Relaxed surfaces of MoPt3Si4 (Pnma)

Miller indices refer to the conventional cell with roughly a = 5.5 Å, b = 3.5 Å, c = 24.3 Å. A slab's termination, or an adsorbate's site, needn't be the most stable one. Unless it was free, the lattice is the bulk crystal's, which may come from another functional.

A (001) slab (8 Mo, 24 Pt and 32 Si atoms), relaxed in r2SCAN:
64
Lattice="5.5312 0 0 0 6.9983 0 0 0 38.0751" pbc="T T F"
Si 4.225 6.121 7.314
Si 3.457 2.621 7.517
Pt 5.34 1.127 8.128
Pt 5.34 4.117 8.128
Pt 2.631 0.608 8.463
Pt 2.63 4.634 8.462
Si 1.211 2.621 9.322
Si 0.808 6.121 9.328
Si 4.448 0.854 10.341
Si 4.448 4.387 10.341
Pt 2.824 2.621 11.003
Pt 2.741 6.119 10.957
Mo 0.032 2.621 11.905
Mo 5.521 6.12 11.896
Si 1.804 0.864 12.323
Si 1.804 4.377 12.323
Si 4.605 0.878 13.471
Si 4.604 4.363 13.47
Mo 2.778 2.62 13.895
Mo 2.786 6.12 13.879
Pt 0.006 2.621 14.864
Pt 0.006 6.119 14.854
Si 1.764 0.866 15.446
Si 1.764 4.375 15.445
Si 3.645 2.62 16.326
Si 3.649 6.119 16.326
Pt 0.023 0.867 17.197
Pt 0.021 4.374 17.196
Pt 2.792 0.872 17.829
Pt 2.79 4.368 17.829
Si 0.995 2.621 18.535
Si 0.998 6.119 18.539
Si 4.543 0.87 19.488
Si 4.54 4.37 19.484
Pt 2.746 2.619 20.193
Pt 2.748 6.12 20.194
Pt 5.515 2.624 20.826
Pt 5.517 6.115 20.827
Si 1.893 0.87 21.697
Si 1.889 4.369 21.697
Si 3.774 2.625 22.577
Si 3.774 6.114 22.578
Pt 0 0.87 23.159
Pt 0.001 4.369 23.168
Mo 2.76 0.87 24.128
Mo 2.752 4.369 24.144
Si 0.933 2.613 24.552
Si 0.934 6.125 24.553
Si 3.733 2.626 25.7
Si 3.734 6.112 25.7
Mo 5.506 0.87 26.118
Mo 0.017 4.369 26.127
Pt 2.713 0.869 27.02
Pt 2.797 4.37 27.065
Si 1.09 2.636 27.682
Si 1.09 6.102 27.682
Si 4.327 0.869 28.701
Si 4.73 4.368 28.695
Pt 2.907 2.883 29.56
Pt 2.908 5.854 29.561
Pt 0.198 2.364 29.895
Pt 0.198 6.372 29.895
Si 2.081 0.869 30.506
Si 1.312 4.368 30.709

A (013) slab (16 Mo, 48 Pt and 64 Si atoms), relaxed in r2SCAN:
128
Lattice="5.5312 0 0 0 26.6007 0 0 0 26.9695" pbc="T T F"
Si 3.917 9.678 7.073
Si 4.38 22.979 7.073
Si 0.929 6.318 7.629
Si 1.836 19.618 7.629
Si 1.76 2.655 7.788
Si 1.005 15.955 7.788
Pt 2.828 7.665 7.97
Pt 5.468 20.965 7.97
Si 1.802 12.345 8.261
Si 0.963 25.645 8.261
Pt 5.528 4.179 8.449
Mo 0.02 8.466 8.422
Pt 2.769 17.48 8.449
Mo 2.746 21.767 8.422
Pt 2.716 4.795 8.476
Pt 0.049 18.095 8.476
Pt 2.742 0.704 8.812
Pt 0.023 14.005 8.812
Pt 0.013 1.3 8.954
Pt 2.752 14.6 8.954
Si 4.484 6.37 9.189
Mo 2.795 10.254 9.151
Si 3.813 19.67 9.189
Mo 5.502 23.554 9.151
Pt 0.045 11.206 9.398
Pt 2.721 24.506 9.398
Si 3.751 2.841 9.477
Si 4.546 16.142 9.477
Si 3.703 12.568 9.913
Si 4.593 25.868 9.913
Si 1.809 8.199 10.078
Si 0.957 21.499 10.078
Si 4.629 9.309 10.549
Si 3.668 22.61 10.549
Si 0.901 4.882 10.559
Si 1.865 18.183 10.559
Si 1.721 1.279 10.877
Si 1.045 14.579 10.877
Pt 2.777 6.236 11.129
Pt 5.52 19.537 11.129
Si 1.727 11.052 11.281
Si 1.039 24.353 11.281
Mo 0 7.126 11.514
Mo 2.765 20.426 11.514
Pt 0.029 2.827 11.592
Pt 2.737 16.128 11.592
Pt 2.805 3.388 11.68
Pt 5.492 16.688 11.68
Pt 0.033 12.69 12.003
Pt 2.732 25.99 12.003
Pt 2.81 13.252 12.177
Pt 5.487 26.552 12.177
Mo 2.787 8.936 12.288
Mo 5.509 22.237 12.288
Si 4.535 4.998 12.452
Si 3.761 18.298 12.452
Pt 0.017 9.85 12.705
Pt 2.748 23.151 12.705
Si 3.76 1.496 12.83
Si 4.537 14.796 12.83
Si 3.643 11.193 13.204
Si 4.653 24.493 13.204
Si 1.811 6.819 13.257
Si 0.955 20.119 13.257
Si 4.576 7.862 13.713
Si 3.721 21.163 13.713
Si 0.878 3.488 13.765
Si 1.888 16.789 13.765
Si 0.994 13.185 14.139
Si 1.771 26.486 14.139
Pt 2.783 4.831 14.264
Pt 5.514 18.131 14.264
Si 1.77 9.684 14.517
Si 0.996 22.984 14.517
Mo 0.022 5.745 14.681
Mo 2.744 19.045 14.681
Pt 0.044 1.429 14.792
Pt 2.722 14.73 14.792
Pt 2.799 1.992 14.966
Pt 5.498 15.292 14.966
Pt 0.039 11.294 15.29
Pt 2.727 24.594 15.29
Pt 2.794 11.854 15.377
Pt 5.503 25.154 15.377
Mo 2.766 7.556 15.455
Mo 0 20.856 15.455
Si 4.492 3.629 15.688
Si 3.805 16.929 15.688
Pt 0.012 8.445 15.841
Pt 2.754 21.745 15.841
Si 3.811 0.102 16.092
Si 4.486 13.402 16.092
Si 1.863 5.372 16.421
Si 3.667 9.799 16.411
Si 0.902 18.672 16.421
Si 4.63 23.099 16.411
Si 4.575 6.482 16.891
Si 3.722 19.783 16.891
Si 0.938 2.113 17.056
Si 1.828 15.414 17.056
Si 0.985 11.84 17.492
Si 1.78 25.14 17.492
Pt 2.81 3.475 17.571
Pt 5.487 16.776 17.571
Mo 0.029 4.428 17.818
Si 1.718 8.312 17.781
Mo 2.736 17.728 17.818
Si 1.047 21.612 17.781
Pt 5.518 0.081 18.016
Pt 2.779 13.382 18.016
Pt 2.789 0.677 18.157
Pt 5.508 13.977 18.157
Mo 2.785 6.215 18.547
Pt 5.482 9.887 18.493
Pt 2.763 10.502 18.521
Mo 5.511 19.515 18.547
Pt 2.815 23.187 18.493
Pt 0.003 23.802 18.521
Si 4.568 2.336 18.708
Si 3.729 15.637 18.708
Pt 0.063 7.016 19
Pt 2.703 20.317 19
Si 4.526 12.026 19.181
Si 3.771 25.327 19.181
Si 3.695 8.363 19.341
Si 4.602 21.663 19.341
Si 1.152 5.003 19.896
Si 1.614 18.303 19.896

A (210) slab (20 Mo, 60 Pt and 80 Si atoms), relaxed in r2SCAN:
160
Lattice="8.9202 0 0 0 24.4418 0 0 0 25.1273" pbc="T T F"
Si 8.126 17.959 7.334
Si 3.666 18.703 7.334
Si 3.807 0.624 7.498
Si 8.29 2.346 7.459
Si 3.83 9.875 7.459
Si 8.267 11.597 7.498
Si 3.766 16.015 7.514
Si 8.226 20.647 7.514
Pt 1.758 1.853 7.823
Pt 6.218 10.367 7.823
Pt 6.102 16.437 7.76
Mo 1.633 17.362 7.806
Mo 6.093 19.3 7.806
Pt 1.642 20.226 7.76
Pt 6.135 1.206 7.873
Pt 1.675 11.015 7.873
Pt 0.293 4.103 8.763
Pt 4.753 8.118 8.763
Pt 0.288 13.354 8.833
Pt 4.761 14.153 8.78
Pt 0.301 22.51 8.78
Pt 4.748 23.309 8.833
Mo 4.77 5.209 8.925
Si 7.234 5.513 8.852
Si 2.773 6.707 8.852
Mo 0.309 7.012 8.925
Si 2.758 3.722 9.007
Si 7.218 8.499 9.007
Si 2.81 12.815 8.951
Si 7.338 14.875 9.036
Si 2.878 21.788 9.036
Si 7.27 23.847 8.951
Si 0.927 0.319 9.342
Si 5.243 2.804 9.338
Si 0.783 9.417 9.338
Si 5.387 11.902 9.342
Si 0.874 15.689 9.501
Si 5.335 20.974 9.501
Si 5.331 17.76 9.551
Si 0.871 18.903 9.551
Pt 7.975 1.719 9.912
Pt 3.515 10.502 9.912
Mo 7.847 17.365 9.855
Mo 3.387 19.298 9.855
Pt 3.456 1.286 9.994
Pt 7.916 10.935 9.994
Pt 3.314 16.391 9.965
Pt 7.774 20.271 9.965
Pt 6.552 4.114 10.911
Pt 2.092 8.107 10.911
Pt 6.509 13.398 10.898
Pt 2.049 23.264 10.898
Mo 2.044 5.23 10.958
Mo 6.504 6.991 10.958
Pt 2.04 14.013 10.952
Pt 6.5 22.65 10.952
Si 0.063 3.613 11.153
Si 4.524 8.608 11.153
Si 0.061 12.693 11.228
Si 4.521 23.97 11.228
Si 4.55 5.467 11.308
Si 0.09 6.754 11.308
Si 4.606 14.891 11.307
Si 0.146 21.771 11.307
Si 2.561 2.776 11.608
Si 7.021 9.445 11.608
Si 7.147 0.444 11.728
Si 2.687 11.777 11.728
Si 7.143 15.77 11.707
Si 2.66 17.837 11.744
Si 7.121 18.825 11.744
Si 2.683 20.892 11.707
Pt 0.715 16.375 11.984
Mo 5.146 17.347 12.043
Mo 0.686 19.315 12.043
Pt 5.175 20.288 11.984
Pt 0.71 1.243 12.058
Pt 5.193 1.797 12.075
Pt 0.733 10.424 12.075
Pt 5.17 10.978 12.058
Pt 3.745 4.154 13.143
Mo 8.235 5.127 13.084
Mo 3.774 7.094 13.084
Pt 8.205 8.067 13.143
Pt 3.75 13.463 13.069
Pt 8.188 14.017 13.052
Pt 3.728 22.645 13.052
Pt 8.21 23.199 13.069
Si 6.237 3.549 13.421
Si 1.8 5.617 13.383
Si 6.26 6.604 13.383
Si 1.777 8.672 13.421
Si 6.234 12.665 13.399
Si 1.773 23.998 13.399
Si 1.899 14.997 13.519
Si 6.359 21.666 13.519
Si 8.774 2.671 13.821
Si 4.314 9.55 13.821
Si 8.83 17.688 13.819
Si 4.37 18.975 13.819
Si 4.399 0.472 13.899
Si 8.859 11.749 13.899
Si 4.397 15.834 13.974
Si 8.857 20.829 13.974
Pt 6.871 1.177 14.23
Pt 2.42 1.792 14.176
Pt 6.88 10.429 14.176
Pt 2.411 11.044 14.23
Pt 6.828 16.335 14.217
Mo 2.416 17.451 14.169
Mo 6.876 19.212 14.169
Pt 2.368 20.328 14.217
Pt 1.004 13.507 15.134
Pt 5.464 23.156 15.134
Pt 1.146 4.171 15.162
Pt 5.607 8.05 15.162
Pt 5.405 13.94 15.215
Pt 0.945 22.723 15.215
Mo 5.533 5.144 15.273
Mo 1.073 7.077 15.273
Si 3.586 3.468 15.627
Si 8.049 5.539 15.577
Si 3.589 6.682 15.577
Si 8.046 8.753 15.627
Si 3.533 12.54 15.786
Si 8.137 15.025 15.79
Si 3.677 21.638 15.79
Si 7.993 24.123 15.786
Si 6.042 2.654 16.092
Si 1.582 9.567 16.092
Si 1.702 15.943 16.12
Si 6.162 20.72 16.12
Si 1.651 0.594 16.177
Si 6.111 11.627 16.177
Mo 8.611 17.43 16.202
Mo 4.151 19.233 16.202
Pt 4.172 1.133 16.294
Pt 8.62 1.932 16.348
Pt 4.16 10.289 16.348
Pt 8.632 11.088 16.294
Si 6.147 17.734 16.275
Si 1.687 18.928 16.275
Pt 4.167 16.324 16.365
Pt 8.627 20.339 16.365
Mo 2.827 5.141 17.321
Mo 7.287 7.08 17.321
Pt 7.245 13.427 17.254
Pt 2.702 14.074 17.304
Pt 7.162 22.588 17.304
Pt 2.785 23.236 17.254
Pt 7.279 4.216 17.368
Pt 2.819 8.005 17.368
Si 0.694 3.794 17.613
Si 5.154 8.426 17.613
Si 0.653 12.845 17.629
Si 5.113 23.818 17.629
Si 5.09 14.566 17.668
Si 0.63 22.096 17.668
Si 5.254 5.739 17.794
Si 0.794 6.482 17.794

A (118) slab (20 Mo, 60 Pt and 80 Si atoms), relaxed in r2SCAN:
160
Lattice="6.5451 0 0 1.8757 34.0154 0 0 0 26.107" pbc="T T F"
Si 0.58 0.614 8.208
Si 5.111 21.31 8.304
Si 5.119 26.339 8.31
Pt 2.269 2.278 8.488
Si 2.897 8.11 8.558
Si 3.878 15.925 8.615
Si 2.613 23.311 8.635
Si 7.185 25.002 8.588
Pt 7.045 27.703 8.608
Si 4.625 3.092 8.742
Si 6.266 16.816 8.712
Pt 6.334 19.212 8.725
Si 2.844 28.411 8.698
Si 5.739 29.606 8.71
Pt 5.484 31.886 8.676
Mo 0.949 6.651 8.8
Pt 1.546 15.27 8.804
Pt 2.63 10.441 8.882
Mo 5.071 23.752 8.876
Pt 4.756 0.759 9.01
Si 0.929 4.141 8.964
Pt 3.243 4.977 8.953
Mo 5.165 9.068 9.047
Si 3.174 32.384 9.022
Si 5.025 6.641 9.07
Pt 7.362 21.9 9.14
Mo 2.82 25.975 9.148
Pt 8.057 30.486 9.122
Pt 2.297 17.83 9.245
Si 6.884 10.915 9.388
Pt 3.713 13.566 9.38
Si 3.987 19.494 9.507
Si 4.464 11.261 10.054
Si 7.158 32.566 10.121
Si 1.471 19.861 10.302
Pt 3.925 29.898 10.394
Si 2.911 1.142 10.636
Mo 5.557 4.579 10.619
Pt 1.004 8.819 10.621
Pt 0.453 0.154 10.654
Pt 6.14 12.976 10.654
Si 1.838 13.906 10.721
Pt 4.68 17.213 10.676
Si 3.521 24.2 10.717
Mo 3.23 21.653 10.788
Si 5.681 22.337 10.817
Pt 5.207 25.896 10.801
Si 7.615 26.602 10.837
Si 5.472 2.072 10.977
Mo 3.275 7.036 11.003
Si 0.798 6.442 11.146
Si 4.644 14.855 11.119
Mo 7.497 24.106 11.136
Si 3.576 27.592 11.054
Pt 1.323 2.902 11.171
Pt 4.627 32.741 11.202
Si 3.112 4.568 11.314
Pt 1.865 11.562 11.333
Pt 6.983 15.78 11.406
Pt 5.505 19.956 11.376
Pt 6.151 28.545 11.362
Si 7.943 30.135 11.449
Si 5.125 8.811 11.453
Si 2.122 17.546 11.617
Si 2.616 9.172 12.319
Si 5.258 30.584 12.368
Pt 7.041 32.215 12.533
Pt 4.26 10.962 12.611
Si 6.144 17.85 12.577
Si 1.501 22.107 12.563
Pt 2.84 15.167 12.691
Mo 3.71 2.586 12.773
Pt 5.629 6.727 12.752
Pt 1.915 27.957 12.82
Si 6.608 11.871 12.875
Mo 1.369 19.643 12.916
Pt 3.269 23.718 12.941
Si 2.998 33.163 12.919
Si 3.797 20.37 12.966
Si 5.731 24.601 12.975
Si 3.628 0.078 13.132
Si 5.561 4.309 13.141
Pt 6.09 0.961 13.166
Mo 1.445 5.037 13.191
Si 2.75 12.809 13.232
Si 1.691 25.531 13.188
Mo 5.649 22.093 13.334
Pt 2.774 30.738 13.287
Pt 6.519 9.512 13.416
Pt 3.729 17.952 13.355
Si 1.313 2.572 13.544
Si 3.215 6.829 13.53
Pt 5.099 13.717 13.496
Pt 4.193 26.479 13.574
Si 5.977 28.111 13.739
Si 6.743 15.507 13.788
Si 0.691 7.133 14.49
Pt 3.854 4.723 14.731
Pt 2.376 8.899 14.701
Si 4.233 15.868 14.654
Si 3.292 28.56 14.658
Pt 5.083 30.149 14.745
Pt 0.948 13.117 14.774
Si 6.247 20.111 14.793
Pt 1.491 21.778 14.936
Pt 6.607 25.953 14.905
Mo 1.861 0.573 14.971
Si 4.715 9.824 14.988
Si 2.016 18.237 14.961
Mo 6.083 17.643 15.104
Si 3.886 22.607 15.13
Si 7.658 31.103 15.053
Si 3.678 2.342 15.29
Mo 6.129 3.026 15.319
Si 3.62 32.092 15.27
Pt 6.028 32.799 15.306
Si 5.838 0.479 15.39
Pt 4.679 7.466 15.431
Si 0.976 10.773 15.386
Pt 3.218 11.703 15.453
Pt 1.809 15.86 15.486
Mo 3.802 20.1 15.488
Si 6.448 23.537 15.471
Pt 2.361 24.525 15.453
Pt 7.31 28.797 15.714
Si 1.343 4.818 15.805
Si 4.077 26.129 15.986
Si 4.895 13.418 16.053
Si 5.372 5.185 16.6
Pt 5.645 11.113 16.727
Si 2.475 13.765 16.719
Pt 0.517 6.849 16.862
Pt 1.997 2.78 16.967
Si 4.334 18.039 17.037
Pt 3.178 28.208 16.985
Mo 1.869 32.72 16.959
Mo 4.194 15.611 17.06
Si 1.884 20.538 17.143
Pt 4.603 23.92 17.097
Si 1.516 26.311 17.085
Mo 4.288 0.927 17.231
Pt 6.729 14.238 17.225
Pt 6.116 19.703 17.154
Pt 1.267 9.409 17.303
Mo 1.865 18.028 17.307
Pt 3.024 5.467 17.382
Si 3.093 7.863 17.395
Si 4.734 21.587 17.365
Pt 5.75 26.809 17.431
Si 5.495 29.088 17.397
Si 1.846 30.283 17.409
Si 0.2 1.368 17.472
Si 5.481 8.754 17.492
Si 6.462 16.569 17.549
Pt 4.19 30.992 17.499
Si 4.049 33.692 17.519
Pt 7.09 22.401 17.619
Si 4.248 3.369 17.803
Si 6.116 32.355 17.797
Si 2.234 24.065 17.899
